Relaxed structures: In0.125Ga0.875N/In0.3125Al0.6875N on In0.3125Al0.6875N(0001)

Each layer is strained to the substrate's lattice, and an alloy is one quasirandom cell.

A superlattice of the two layers (Al15Ga20In13N48), relaxed in r2SCAN:
96
Lattice="6.48 0 0 -3.24 5.6118 0 0 0 31.3965" pbc="T T T"
N 1.756 0.908 0.555
N 3.242 3.724 0.623
N 0.007 3.866 0.628
N 4.759 0.903 0.778
Ga -1.627 4.707 1.243
In 0.043 1.872 1.313
Ga 1.638 4.681 1.304
Ga 3.229 1.882 1.36
N 1.717 4.728 3.246
N -1.724 4.751 3.203
N 3.228 1.879 3.326
N 0.006 1.772 3.416
Ga 4.857 0.924 3.946
Ga 3.244 3.763 3.919
Ga 1.621 0.924 3.973
In -0.014 3.783 3.967
N 1.627 0.92 5.929
N 4.856 0.923 5.913
N 3.246 3.745 5.885
N 0 3.741 6.081
Ga 3.244 1.874 6.514
Ga -0.001 1.849 6.562
Ga -1.637 4.674 6.576
Ga 1.641 4.676 6.563
N -0.001 1.859 8.524
N 3.241 1.878 8.459
N -1.637 4.669 8.511
N 1.636 4.67 8.501
Ga 1.642 0.928 9.088
Ga 4.838 0.925 9.087
Ga 3.238 3.728 9.124
Ga 0.002 3.754 9.095
N 1.723 0.883 11.012
N 4.753 0.879 11.011
N 3.235 3.724 11.075
N -0.001 3.846 11.05
In -0.004 1.842 11.702
Ga 3.239 1.851 11.698
Ga -1.634 4.689 11.669
Ga 1.629 4.69 11.681
N -1.734 4.74 13.613
N 1.72 4.741 13.634
N 3.239 1.856 13.663
N -0.007 1.738 13.815
Ga 1.639 0.92 14.345
Ga 3.239 3.728 14.283
In -0.013 3.766 14.307
Ga 4.831 0.925 14.368
N 3.25 3.579 16.233
N 1.759 0.977 16.289
N 4.721 0.996 16.337
N -0.016 3.747 16.377
Al 3.217 1.879 16.982
In 0.021 1.836 17.086
In -1.669 4.672 17.13
In 1.664 4.653 17.085
N 3.096 1.966 18.93
N 1.633 4.52 19.212
N 0.131 1.944 19.252
N -1.633 4.668 19.283
Al 1.662 0.948 19.736
In 4.798 0.95 19.728
Al 3.226 3.71 19.779
Al 0.015 3.757 19.794
N 1.793 0.868 21.611
N 3.247 3.716 21.699
N 0.015 3.888 21.668
N 4.735 0.859 21.834
In 0.047 1.863 22.293
Al 3.24 1.86 22.326
Al -1.6 4.688 22.256
Al 1.62 4.665 22.319
N 3.22 1.872 24.196
N -1.633 4.69 24.167
N 1.626 4.669 24.218
N -0.001 1.856 24.41
Al 1.645 0.932 24.818
Al 4.819 0.938 24.81
Al 3.243 3.725 24.755
Al -0.013 3.76 24.767
N 3.252 3.598 26.623
N -0.025 3.781 26.588
N 1.756 0.995 26.677
N 4.712 1.015 26.701
In 0.011 1.891 27.404
Al 3.215 1.896 27.361
In 1.633 4.661 27.415
In -1.644 4.68 27.476
N 3.097 1.98 29.294
N 1.62 4.536 29.547
N 0.126 1.971 29.57
N -1.631 4.686 29.626
Al 1.653 0.974 30.074
In 4.803 0.97 30.073
Al 3.221 3.724 30.108
Al 0.009 3.77 30.149

A superlattice of the two layers (Al17Ga21In10N48), relaxed in r2SCAN:
96
Lattice="6.48 0 0 -3.24 5.6118 0 0 0 31.3965" pbc="T T T"
N -1.719 4.751 0.548
N 1.717 4.725 0.593
N 3.228 1.878 0.667
N 0.005 1.774 0.823
Ga 4.85 0.919 1.333
Ga 3.245 3.762 1.289
Ga 1.628 0.92 1.354
In -0.013 3.792 1.361
N 1.631 0.918 3.328
N 4.854 0.92 3.317
N 3.248 3.745 3.279
N 0.001 3.742 3.487
Ga 3.245 1.875 3.93
Ga 0.001 1.846 3.973
Ga -1.637 4.674 3.991
Ga 1.644 4.676 3.98
N 3.243 1.88 5.892
N -1.635 4.671 5.941
N 1.64 4.672 5.933
N 0.002 1.858 5.953
Ga 1.645 0.929 6.536
Ga 4.84 0.927 6.535
Ga 0.004 3.755 6.534
Ga 3.241 3.729 6.571
N 1.728 0.889 8.477
N 4.755 0.885 8.476
N 3.24 3.727 8.541
N 0.003 3.85 8.498
Ga -1.624 4.691 9.141
In 0 1.854 9.175
Ga 3.243 1.856 9.188
Ga 1.627 4.692 9.151
N -1.716 4.74 11.099
N 1.714 4.742 11.116
N 3.244 1.864 11.189
N -0.002 1.764 11.297
Ga 1.625 0.918 11.849
Ga 3.244 3.756 11.79
Ga 4.858 0.922 11.874
In -0.006 3.777 11.86
N 1.627 0.912 13.822
N 3.25 3.744 13.773
N 4.857 0.922 13.87
N -0.01 3.744 13.984
Ga 3.219 1.887 14.44
Ga 0.025 1.859 14.487
Ga 1.644 4.645 14.483
Ga -1.643 4.673 14.514
N 3.11 1.957 16.391
N 1.646 4.517 16.422
N 0.137 1.93 16.458
N -1.635 4.668 16.49
Al 1.647 0.931 17.035
In 4.84 0.922 17.034
Al 0.019 3.751 17.025
Al 3.232 3.728 17.076
N 1.765 0.857 18.925
N 0.012 3.887 18.932
N 3.242 3.731 19.01
N 4.736 0.855 19.151
In 0.037 1.875 19.629
Al 3.229 1.856 19.632
Al -1.601 4.682 19.58
Al 1.612 4.663 19.642
N 3.216 1.866 21.527
N -1.629 4.678 21.51
N 1.617 4.659 21.558
N -0.004 1.852 21.758
Al 3.24 3.717 22.107
Al -0.015 3.752 22.136
Al 1.643 0.925 22.171
Al 4.815 0.931 22.162
N 1.753 0.987 24.048
N 3.25 3.593 23.993
N -0.026 3.772 23.97
N 4.712 1.007 24.071
Al 3.214 1.889 24.742
In 0.009 1.881 24.8
In 1.633 4.655 24.807
In -1.647 4.673 24.868
N 3.099 1.975 26.696
N 0.128 1.966 26.99
N 1.624 4.533 26.955
N -1.629 4.68 27.038
Al 1.659 0.968 27.499
In 4.802 0.964 27.497
Al 3.222 3.719 27.535
Al 0.013 3.77 27.573
N 1.788 0.89 29.393
N 3.244 3.723 29.471
N 0.014 3.899 29.464
N 4.729 0.88 29.614
Al -1.614 4.707 30.034
In 0.041 1.869 30.107
Al 3.237 1.873 30.142
Al 1.633 4.685 30.098
